Relaxed structures: Fm-3m CaSe(100) on P63/mmc CuAlO2(10-10)

4 cells of CaSe(100) on 2 of CuAlO2(10-10), with [001] along [1-210]; the film is strained by −4.3% and −4.6% in the plane and +1.4% along its normal. The learned potential PET-MAD placed the film on the substrate, for up to three pairs of terminations. DFT then relaxed up to 6 Å on each side of the interface, with the rest of the substrate held and the rest of the film rigid, and the same atoms of each slab alone.

The interface (32 Al, 28 Ca, 32 Cu, 64 O and 28 Se atoms), relaxed in r2SCAN+rVV10:
184
Lattice="5.667 0 0 0 11.297 0 0 0 53.76" pbc="T T F"
O 0 0.961 7.095
O 2.833 0.961 7.095
Cu 0 2.819 7.066
Cu 2.834 2.819 7.066
O 2.831 4.678 7.096
O 5.665 4.678 7.096
Al 1.416 0.203 7.913
Al 4.25 0.203 7.913
Al 1.415 5.437 7.912
Al 4.249 5.437 7.912
O 2.831 6.596 8.622
O 5.665 6.596 8.622
O 2.833 10.343 8.625
O 5.666 10.343 8.625
Cu 2.831 8.469 8.723
Cu 5.665 8.469 8.723
O 1.417 0.965 9.601
O 4.251 0.965 9.601
Cu 1.416 2.822 9.598
Cu 4.249 2.822 9.598
O 1.416 4.679 9.601
O 4.249 4.679 9.601
Al 2.833 5.67 10.359
Al 5.666 5.67 10.359
Al 0 11.273 10.36
Al 2.833 11.273 10.36
O 1.416 6.624 11.172
O 4.25 6.624 11.172
Cu 1.418 8.472 11.164
Cu 4.251 8.472 11.164
O 1.417 10.319 11.173
O 4.251 10.319 11.173
O 0 0.956 12.005
O 2.834 0.956 12.005
Cu 0.001 2.824 12.001
Cu 2.834 2.824 12.001
O 2.833 4.691 12.004
O 5.666 4.691 12.004
Al 1.417 0 12.821
Al 4.25 0 12.821
Al 1.417 5.649 12.821
Al 4.25 5.649 12.821
O 0 6.611 13.639
O 2.834 6.611 13.639
Cu 0 8.473 13.639
Cu 2.834 8.473 13.639
O 0 10.334 13.639
O 2.834 10.334 13.639
O 1.417 0.963 14.457
O 4.25 0.963 14.457
Cu 1.417 2.824 14.457
Cu 4.25 2.824 14.457
O 1.417 4.686 14.457
O 4.25 4.686 14.457
Al 0 0 15.275
Al 2.834 0 15.275
Al 0 5.649 15.275
Al 2.834 5.649 15.275
O 1.417 6.611 16.093
O 4.25 6.611 16.093
Cu 1.417 8.473 16.093
Cu 4.25 8.473 16.093
O 1.417 10.334 16.093
O 4.25 10.334 16.093
O 0 0.963 16.911
O 2.834 0.963 16.911
Cu 0 2.824 16.911
Cu 2.834 2.824 16.911
O 0 4.686 16.911
O 2.834 4.686 16.911
Al 1.417 0 17.729
Al 4.25 0 17.729
Al 1.417 5.649 17.729
Al 4.25 5.649 17.729
O 0 6.611 18.547
O 2.834 6.611 18.547
Cu 0 8.473 18.547
Cu 2.834 8.473 18.547
O 0 10.334 18.547
O 2.834 10.334 18.547
O 1.417 0.963 19.365
O 4.25 0.963 19.365
Cu 1.417 2.824 19.365
Cu 4.25 2.824 19.365
O 1.417 4.686 19.365
O 4.25 4.686 19.365
Al 0 0 20.183
Al 2.834 0 20.183
Al 0 5.649 20.183
Al 2.834 5.649 20.183
O 1.417 6.607 21.006
O 4.25 6.604 21.001
Cu 1.417 8.473 21
Cu 4.25 8.473 20.999
O 1.417 10.338 21.006
O 4.25 10.341 21
O 0.006 0.972 21.832
O 2.829 0.972 21.832
Cu 0.003 2.823 21.84
Cu 2.831 2.823 21.84
O 0.006 4.675 21.832
O 2.828 4.675 21.832
Al 1.417 0.015 22.645
Al 4.251 0.03 22.636
Al 1.417 5.632 22.645
Al 4.251 5.616 22.636
O 2.848 6.614 23.417
O 5.653 6.615 23.416
Cu 2.854 8.471 23.401
Cu 5.647 8.471 23.401
O 2.848 10.327 23.415
O 5.653 10.327 23.414
O 4.251 0.949 24.334
Cu 1.417 2.822 24.279
Cu 4.251 2.822 24.304
O 4.251 4.695 24.331
O 1.417 0.959 24.38
O 1.417 4.686 24.381
Al 2.839 5.808 25.079
Al 5.663 5.808 25.077
Al 2.84 11.132 25.078
Al 5.663 11.132 25.076
O 1.417 6.657 25.801
Cu 1.417 8.47 25.753
O 1.417 10.283 25.797
O 4.252 6.458 26.041
O 4.252 10.477 26.039
Cu 4.253 8.468 26.245
Se 4.266 2.807 27.868
Ca 4.264 5.656 28.44
Ca 4.264 11.256 28.439
Se 1.432 0.018 28.747
Ca 1.432 2.808 28.658
Se 1.432 5.595 28.741
Ca 1.432 8.455 28.808
Se 4.266 8.456 28.774
Se 4.266 0.003 31.624
Se 1.433 2.806 31.627
Ca 1.433 5.624 31.646
Se 4.266 5.608 31.621
Ca 1.433 11.284 31.648
Ca 4.266 2.805 31.675
Se 1.433 8.453 31.713
Ca 4.266 8.454 31.696
Ca 1.433 2.805 34.651
Se 4.266 2.805 34.651
Se 1.433 5.63 34.651
Ca 4.266 5.63 34.651
Ca 1.433 8.454 34.651
Se 4.266 8.454 34.651
Se 1.433 11.278 34.651
Ca 4.266 11.278 34.651
Se 1.433 2.805 37.652
Ca 4.266 2.805 37.652
Ca 1.433 5.63 37.652
Se 4.266 5.63 37.652
Se 1.433 8.454 37.652
Ca 4.266 8.454 37.652
Ca 1.433 11.278 37.652
Se 4.266 11.278 37.652
Ca 1.433 2.805 40.652
Se 4.266 2.805 40.652
Se 1.433 5.63 40.652
Ca 4.266 5.63 40.652
Ca 1.433 8.454 40.652
Se 4.266 8.454 40.652
Se 1.433 11.278 40.652
Ca 4.266 11.278 40.652
Se 1.435 2.808 43.624
Se 4.268 5.632 43.624
Se 1.435 8.457 43.624
Se 4.268 11.281 43.624
Ca 4.269 2.808 43.666
Ca 1.436 5.632 43.666
Ca 4.269 8.456 43.666
Ca 1.436 11.28 43.666
Ca 1.436 2.809 46.559
Ca 4.27 5.633 46.559
Ca 1.436 8.457 46.559
Ca 4.27 11.281 46.559
Se 4.271 2.809 46.694
Se 1.437 5.633 46.694
Se 4.271 8.458 46.694
Se 1.437 11.282 46.694

The strained slab of Fm-3m CaSe(100) alone (28 Ca and 28 Se atoms), relaxed in r2SCAN+rVV10:
56
Lattice="5.667 0 0 0 11.297 0 0 0 32" pbc="T T F"
Se 4.268 2.805 6.961
Se 1.435 5.627 6.962
Se 4.269 8.452 6.962
Se 1.435 11.277 6.961
Ca 1.435 2.803 7.096
Ca 4.268 5.628 7.094
Ca 1.435 8.452 7.097
Ca 4.268 11.276 7.094
Se 1.434 2.802 10.027
Ca 4.267 2.801 9.982
Ca 1.433 5.625 9.978
Se 4.267 5.626 10.026
Ca 4.267 8.45 9.981
Se 1.434 8.451 10.026
Ca 1.434 11.275 9.979
Se 4.268 11.274 10.026
Ca 1.433 2.801 12.997
Se 4.266 2.801 12.997
Se 1.433 5.625 12.997
Ca 4.266 5.625 12.997
Ca 1.433 8.449 12.997
Se 4.266 8.449 12.997
Se 1.433 11.273 12.997
Ca 4.266 11.273 12.997
Se 1.433 2.801 15.997
Ca 4.266 2.801 15.997
Ca 1.433 5.625 15.997
Se 4.266 5.625 15.997
Se 1.433 8.449 15.997
Ca 4.266 8.449 15.997
Ca 1.433 11.273 15.997
Se 4.266 11.273 15.997
Ca 1.433 2.801 18.998
Se 4.266 2.801 18.998
Se 1.433 5.625 18.998
Ca 4.266 5.625 18.998
Ca 1.433 8.449 18.998
Se 4.266 8.449 18.998
Se 1.433 11.273 18.998
Ca 4.266 11.273 18.998
Se 1.435 2.803 21.97
Ca 4.27 2.803 22.011
Ca 1.436 5.627 22.011
Se 4.269 5.628 21.97
Se 1.435 8.452 21.97
Ca 4.27 8.452 22.011
Ca 1.436 11.276 22.011
Se 4.269 11.276 21.97
Ca 1.437 2.804 24.904
Ca 4.27 5.628 24.904
Ca 1.437 8.453 24.904
Ca 4.27 11.277 24.904
Se 4.271 2.804 25.039
Se 1.437 5.629 25.039
Se 4.271 8.453 25.039
Se 1.437 11.277 25.039
